Relaxed structures from a DFT study of Ni(NO) adsorbed on Ni/Si-terminated NiSi(111)

They can include metastable forms and reference structures, such as a clean host or a free molecule. Learned potentials proposed many of the starting structures, and made any amorphous part.

A slab (NNi43OSi48), relaxed in rev-vdW-DF2 with the first 51 atoms held:
93
Lattice="12.2077 0 0 -3.6401 9.4845 0 0 0 25" pbc="T T F"
Si 10.925 0.632 6
Si 5.643 3.794 6
Si 0.36 6.955 6
Ni 10.224 2.833 6.214
Ni 4.942 5.995 6.214
Ni -0.341 9.156 6.214
Si 5.426 0.475 6.349
Si 0.144 3.637 6.349
Si 7.069 6.798 6.349
Si 1.746 1.488 6.425
Si 8.671 4.65 6.425
Si 3.389 7.811 6.425
Ni 3.874 2.291 6.56
Ni -1.409 5.453 6.56
Ni 5.516 8.614 6.56
Si 8.455 1.331 6.774
Si 3.172 4.492 6.774
Si -2.11 7.654 6.774
Ni 6.365 2.25 7.511
Ni 1.083 5.412 7.511
Ni 8.008 8.573 7.511
Ni -0.119 1.743 7.78
Ni 6.806 4.905 7.78
Ni 1.523 8.066 7.78
Si 9.998 2.662 8.517
Si 4.716 5.824 8.517
Si -0.567 8.985 8.517
Ni 2.372 1.702 8.731
Ni 9.297 4.863 8.731
Ni 4.015 8.025 8.731
Si 6.102 0.357 8.942
Si 4.499 2.505 8.866
Si 0.82 3.518 8.942
Si -0.783 5.667 8.866
Si 7.745 6.68 8.942
Si 6.142 8.828 8.866
Ni 8.229 1.16 9.077
Ni 2.947 4.321 9.077
Ni -2.336 7.483 9.077
Si 0.603 0.2 9.291
Si 7.528 3.361 9.291
Si 2.246 6.522 9.291
Ni 10.721 1.119 10.028
Ni 5.438 4.28 10.028
Ni 0.156 7.441 10.028
Ni 4.236 0.612 10.296
Ni -1.046 3.773 10.296
Ni 5.879 6.934 10.296
Si 2.147 1.531 11.033
Si 9.072 4.692 11.033
Si 3.789 7.854 11.033
Ni 6.723 0.559 11.23
Ni 1.446 3.719 11.233
Ni 8.363 6.881 11.246
Si 8.859 1.346 11.412
Si 3.58 4.504 11.423
Si -1.706 7.66 11.415
Si 5.176 2.375 11.468
Si -0.102 5.527 11.482
Si 6.818 8.694 11.47
Ni 0.383 0.002 11.576
Ni 7.305 3.174 11.579
Ni 2.037 6.327 11.594
Si -0.313 2.221 11.785
Si 6.603 5.388 11.784
Si 1.33 8.542 11.79
Ni 9.786 3.137 12.523
Ni -0.781 9.448 12.525
Ni 4.475 6.296 12.568
Ni 3.301 2.576 12.831
Ni 4.952 8.939 12.82
Ni -1.978 5.767 12.858
Si 6.561 0.32 13.62
Si 1.29 3.411 13.631
Ni 5.731 2.495 13.707
Ni 0.441 5.648 13.718
Si 8.189 6.561 13.651
Ni 7.379 8.801 13.698
Si 7.875 3.155 13.935
Si -2.686 9.472 13.932
Si 9.539 1.244 14.028
Ni -0.466 1.824 13.974
Si 4.226 4.34 14.034
Ni 6.433 4.989 13.96
Si 2.578 6.202 14.029
Si -1.033 7.549 14.033
Ni 1.166 8.153 13.982
Si 4.187 0.884 14.233
Si -1.077 4.029 14.224
Si 5.833 7.215 14.258
Ni 3.716 8.003 14.845
N 3.703 7.999 16.525
O 3.563 7.701 17.643

A slab (NNi43OSi48), relaxed in rev-vdW-DF2 with the first 51 atoms held:
93
Lattice="12.2077 0 0 -3.6401 9.4845 0 0 0 25" pbc="T T F"
Si 10.925 0.632 6
Si 5.643 3.794 6
Si 0.36 6.955 6
Ni 10.224 2.833 6.214
Ni 4.942 5.995 6.214
Ni -0.341 9.156 6.214
Si 5.426 0.475 6.349
Si 0.144 3.637 6.349
Si 7.069 6.798 6.349
Si 1.746 1.488 6.425
Si 8.671 4.65 6.425
Si 3.389 7.811 6.425
Ni 3.874 2.291 6.56
Ni -1.409 5.453 6.56
Ni 5.516 8.614 6.56
Si 8.455 1.331 6.774
Si 3.172 4.492 6.774
Si -2.11 7.654 6.774
Ni 6.365 2.25 7.511
Ni 1.083 5.412 7.511
Ni 8.008 8.573 7.511
Ni -0.119 1.743 7.78
Ni 6.806 4.905 7.78
Ni 1.523 8.066 7.78
Si 9.998 2.662 8.517
Si 4.716 5.824 8.517
Si -0.567 8.985 8.517
Ni 2.372 1.702 8.731
Ni 9.297 4.863 8.731
Ni 4.015 8.025 8.731
Si 6.102 0.357 8.942
Si 4.499 2.505 8.866
Si 0.82 3.518 8.942
Si -0.783 5.667 8.866
Si 7.745 6.68 8.942
Si 6.142 8.828 8.866
Ni 8.229 1.16 9.077
Ni 2.947 4.321 9.077
Ni -2.336 7.483 9.077
Si 0.603 0.2 9.291
Si 7.528 3.361 9.291
Si 2.246 6.522 9.291
Ni 10.721 1.119 10.028
Ni 5.438 4.28 10.028
Ni 0.156 7.441 10.028
Ni 4.236 0.612 10.296
Ni -1.046 3.773 10.296
Ni 5.879 6.934 10.296
Si 2.147 1.531 11.033
Si 9.072 4.692 11.033
Si 3.789 7.854 11.033
Ni 1.456 3.725 11.205
Ni 6.71 0.576 11.297
Ni 8.364 6.876 11.264
Si 8.854 1.359 11.425
Si 3.586 4.537 11.414
Si -1.7 7.653 11.418
Si 6.853 8.698 11.402
Si 5.168 2.39 11.455
Ni 7.314 3.164 11.543
Si -0.101 5.524 11.496
Ni 0.412 0.013 11.58
Ni 2.03 6.333 11.594
Si -0.302 2.236 11.774
Si 6.574 5.377 11.804
Si 1.331 8.535 11.789
Ni -0.761 9.452 12.515
Ni 4.451 6.316 12.616
Ni 9.745 3.11 12.662
Ni 5.001 8.908 12.713
Ni 3.29 2.595 12.815
Ni -1.983 5.758 12.86
Si 1.285 3.473 13.594
Ni 7.455 8.781 13.611
Ni 5.739 2.603 13.672
Ni 0.412 5.689 13.745
Si 8.189 6.525 13.658
Si 6.526 0.432 13.771
Si 7.839 3.509 13.846
Si 0.999 0.011 13.954
Si 9.678 1.081 14.007
Ni -0.415 1.843 13.959
Si 4.159 4.366 14.022
Ni 6.32 5.112 14.003
Si -1.027 7.573 14.023
Ni 1.185 8.211 13.99
Si 2.536 6.242 14.051
Si 4.162 0.943 14.221
Si -1.062 4.042 14.296
Si 5.879 7.322 14.29
Ni 3.81 7.984 14.697
N 7.521 0.265 15.264
O 8.675 1.122 15.385

A slab (NNi43OSi48), relaxed in rev-vdW-DF2 with the first 51 atoms held:
93
Lattice="12.2077 0 0 -3.6401 9.4845 0 0 0 25" pbc="T T F"
Si 10.925 0.632 6
Si 5.643 3.794 6
Si 0.36 6.955 6
Ni 10.224 2.833 6.214
Ni 4.942 5.995 6.214
Ni -0.341 9.156 6.214
Si 5.426 0.475 6.349
Si 0.144 3.637 6.349
Si 7.069 6.798 6.349
Si 1.746 1.488 6.425
Si 8.671 4.65 6.425
Si 3.389 7.811 6.425
Ni 3.874 2.291 6.56
Ni -1.409 5.453 6.56
Ni 5.516 8.614 6.56
Si 8.455 1.331 6.774
Si 3.172 4.492 6.774
Si -2.11 7.654 6.774
Ni 6.365 2.25 7.511
Ni 1.083 5.412 7.511
Ni 8.008 8.573 7.511
Ni -0.119 1.743 7.78
Ni 6.806 4.905 7.78
Ni 1.523 8.066 7.78
Si 9.998 2.662 8.517
Si 4.716 5.824 8.517
Si -0.567 8.985 8.517
Ni 2.372 1.702 8.731
Ni 9.297 4.863 8.731
Ni 4.015 8.025 8.731
Si 6.102 0.357 8.942
Si 4.499 2.505 8.866
Si 0.82 3.518 8.942
Si -0.783 5.667 8.866
Si 7.745 6.68 8.942
Si 6.142 8.828 8.866
Ni 8.229 1.16 9.077
Ni 2.947 4.321 9.077
Ni -2.336 7.483 9.077
Si 0.603 0.2 9.291
Si 7.528 3.361 9.291
Si 2.246 6.522 9.291
Ni 10.721 1.119 10.028
Ni 5.438 4.28 10.028
Ni 0.156 7.441 10.028
Ni 4.236 0.612 10.296
Ni -1.046 3.773 10.296
Ni 5.879 6.934 10.296
Si 2.147 1.531 11.033
Si 9.072 4.692 11.033
Si 3.789 7.854 11.033
Ni 6.733 0.567 11.223
Ni 8.367 6.877 11.219
Ni 1.424 3.724 11.286
Si 8.868 1.349 11.413
Si 3.57 4.497 11.408
Si -1.722 7.657 11.41
Si 5.189 2.374 11.466
Si -0.124 5.543 11.462
Si 6.81 8.681 11.464
Ni 7.317 3.173 11.576
Ni 2.031 6.337 11.578
Ni -3.261 9.483 11.569
Si -0.328 2.226 11.799
Si 6.624 5.39 11.79
Si 1.345 8.558 11.753
Ni 9.77 3.14 12.542
Ni 4.51 6.284 12.502
Ni -0.843 9.386 12.608
Ni 3.325 2.603 12.815
Ni 4.929 8.931 12.828
Ni -1.967 5.79 12.905
Si 6.598 0.312 13.634
Si 8.201 6.628 13.638
Ni 5.753 2.514 13.692
Si 1.309 3.394 13.728
Ni 0.517 5.609 13.673
Ni 7.262 8.826 13.711
Si 7.886 3.2 13.945
Ni 1.291 8.135 13.911
Si -2.886 9.457 13.95
Si 9.471 1.235 14.043
Ni -0.545 1.873 13.992
Si 4.276 4.386 14.023
Ni 6.464 5.003 13.976
Si 2.646 6.25 13.955
Si -0.864 7.436 14.077
Si 4.256 0.889 14.226
Si -1.076 4.078 14.227
Si 5.806 7.177 14.236
Ni 2.176 1.504 14.778
N -2.014 9.283 15.474
O -1.271 8.073 15.626

A slab (NNi43OSi48), relaxed in rev-vdW-DF2 with the first 51 atoms held:
93
Lattice="12.2077 0 0 -3.6401 9.4845 0 0 0 25" pbc="T T F"
Si 10.925 0.632 6
Si 5.643 3.794 6
Si 0.36 6.955 6
Ni 10.224 2.833 6.214
Ni 4.942 5.995 6.214
Ni -0.341 9.156 6.214
Si 5.426 0.475 6.349
Si 0.144 3.637 6.349
Si 7.069 6.798 6.349
Si 1.746 1.488 6.425
Si 8.671 4.65 6.425
Si 3.389 7.811 6.425
Ni 3.874 2.291 6.56
Ni -1.409 5.453 6.56
Ni 5.516 8.614 6.56
Si 8.455 1.331 6.774
Si 3.172 4.492 6.774
Si -2.11 7.654 6.774
Ni 6.365 2.25 7.511
Ni 1.083 5.412 7.511
Ni 8.008 8.573 7.511
Ni -0.119 1.743 7.78
Ni 6.806 4.905 7.78
Ni 1.523 8.066 7.78
Si 9.998 2.662 8.517
Si 4.716 5.824 8.517
Si -0.567 8.985 8.517
Ni 2.372 1.702 8.731
Ni 9.297 4.863 8.731
Ni 4.015 8.025 8.731
Si 6.102 0.357 8.942
Si 4.499 2.505 8.866
Si 0.82 3.518 8.942
Si -0.783 5.667 8.866
Si 7.745 6.68 8.942
Si 6.142 8.828 8.866
Ni 8.229 1.16 9.077
Ni 2.947 4.321 9.077
Ni -2.336 7.483 9.077
Si 0.603 0.2 9.291
Si 7.528 3.361 9.291
Si 2.246 6.522 9.291
Ni 10.721 1.119 10.028
Ni 5.438 4.28 10.028
Ni 0.156 7.441 10.028
Ni 4.236 0.612 10.296
Ni -1.046 3.773 10.296
Ni 5.879 6.934 10.296
Si 2.147 1.531 11.033
Si 9.072 4.692 11.033
Si 3.789 7.854 11.033
Ni 1.439 3.738 11.246
Ni 8.367 6.871 11.239
Ni 6.706 0.565 11.314
Si 8.834 1.336 11.396
Si 3.581 4.488 11.421
Si -1.7 7.648 11.421
Si 6.83 8.691 11.442
Si 5.189 2.371 11.512
Si -0.113 5.529 11.502
Ni 7.324 3.179 11.586
Ni 2.015 6.321 11.586
Ni -3.24 9.481 11.571
Si -0.259 2.224 11.733
Si 6.58 5.393 11.775
Si 1.331 8.538 11.797
Ni 9.804 3.104 12.5
Ni -0.782 9.445 12.534
Ni 4.442 6.286 12.551
Ni 4.953 8.881 12.801
Ni 3.305 2.6 12.868
Ni -2.017 5.734 12.859
Si 8.174 6.555 13.629
Si 1.264 3.431 13.669
Ni 7.417 8.778 13.655
Si 6.598 0.229 13.794
Ni 5.831 2.54 13.75
Ni 0.382 5.612 13.776
Si 9.664 1.13 13.87
Ni -0.393 1.792 13.89
Si 7.983 3.617 13.93
Si -2.668 9.433 13.948
Ni 6.312 5.102 13.95
Si 2.528 6.342 13.952
Si -1.06 7.52 14.022
Ni 1.133 8.165 13.986
Si 4.18 4.372 14.052
Si 4.253 0.912 14.162
Si 5.817 7.265 14.231
Si -1.22 4 14.269
Ni 7.946 1.608 15.092
N 8.741 3.307 15.514
O 10.094 3.706 15.723

A slab (NNi43OSi48), relaxed in rev-vdW-DF2 with the first 51 atoms held:
93
Lattice="12.2077 0 0 -3.6401 9.4845 0 0 0 25" pbc="T T F"
Si 10.925 0.632 6
Si 5.643 3.794 6
Si 0.36 6.955 6
Ni 10.224 2.833 6.214
Ni 4.942 5.995 6.214
Ni -0.341 9.156 6.214
Si 5.426 0.475 6.349
Si 0.144 3.637 6.349
Si 7.069 6.798 6.349
Si 1.746 1.488 6.425
Si 8.671 4.65 6.425
Si 3.389 7.811 6.425
Ni 3.874 2.291 6.56
Ni -1.409 5.453 6.56
Ni 5.516 8.614 6.56
Si 8.455 1.331 6.774
Si 3.172 4.492 6.774
Si -2.11 7.654 6.774
Ni 6.365 2.25 7.511
Ni 1.083 5.412 7.511
Ni 8.008 8.573 7.511
Ni -0.119 1.743 7.78
Ni 6.806 4.905 7.78
Ni 1.523 8.066 7.78
Si 9.998 2.662 8.517
Si 4.716 5.824 8.517
Si -0.567 8.985 8.517
Ni 2.372 1.702 8.731
Ni 9.297 4.863 8.731
Ni 4.015 8.025 8.731
Si 6.102 0.357 8.942
Si 4.499 2.505 8.866
Si 0.82 3.518 8.942
Si -0.783 5.667 8.866
Si 7.745 6.68 8.942
Si 6.142 8.828 8.866
Ni 8.229 1.16 9.077
Ni 2.947 4.321 9.077
Ni -2.336 7.483 9.077
Si 0.603 0.2 9.291
Si 7.528 3.361 9.291
Si 2.246 6.522 9.291
Ni 10.721 1.119 10.028
Ni 5.438 4.28 10.028
Ni 0.156 7.441 10.028
Ni 4.236 0.612 10.296
Ni -1.046 3.773 10.296
Ni 5.879 6.934 10.296
Si 2.147 1.531 11.033
Si 9.072 4.692 11.033
Si 3.789 7.854 11.033
Ni 1.447 3.717 11.202
Ni 8.355 6.886 11.246
Ni 6.676 0.573 11.353
Si 8.841 1.324 11.408
Si 3.584 4.534 11.401
Si -1.723 7.64 11.391
Si 5.168 2.4 11.472
Si -0.106 5.521 11.468
Si 6.847 8.689 11.543
Ni 0.411 0.024 11.601
Ni 7.302 3.174 11.589
Ni 2.033 6.313 11.573
Si -0.313 2.217 11.767
Si 6.589 5.394 11.787
Si 1.324 8.526 11.816
Ni 9.783 3.115 12.499
Ni -0.788 9.398 12.489
Ni 4.491 6.302 12.579
Ni 3.258 2.63 12.771
Ni -2.002 5.722 12.82
Ni 4.966 8.958 12.847
Si 1.254 3.437 13.577
Si 8.19 6.565 13.634
Ni 5.752 2.562 13.706
Ni 0.373 5.606 13.717
Si 6.442 0.171 13.772
Ni 7.488 8.841 13.806
Ni -0.463 1.819 13.938
Si 7.905 3.228 13.911
Si 9.532 1.247 14.036
Si 4.237 4.351 13.991
Ni 6.437 5.024 13.967
Si 2.501 6.112 14.01
Si -1.112 7.495 13.963
Ni 1.119 8.023 13.979
Si 1.146 0.085 14.243
Si -1.128 3.987 14.247
Si 3.642 1.012 14.33
Si 5.899 7.274 14.325
Ni 3.735 7.815 14.648
N 5.286 0.962 14.828
O 2.345 0.743 15.343
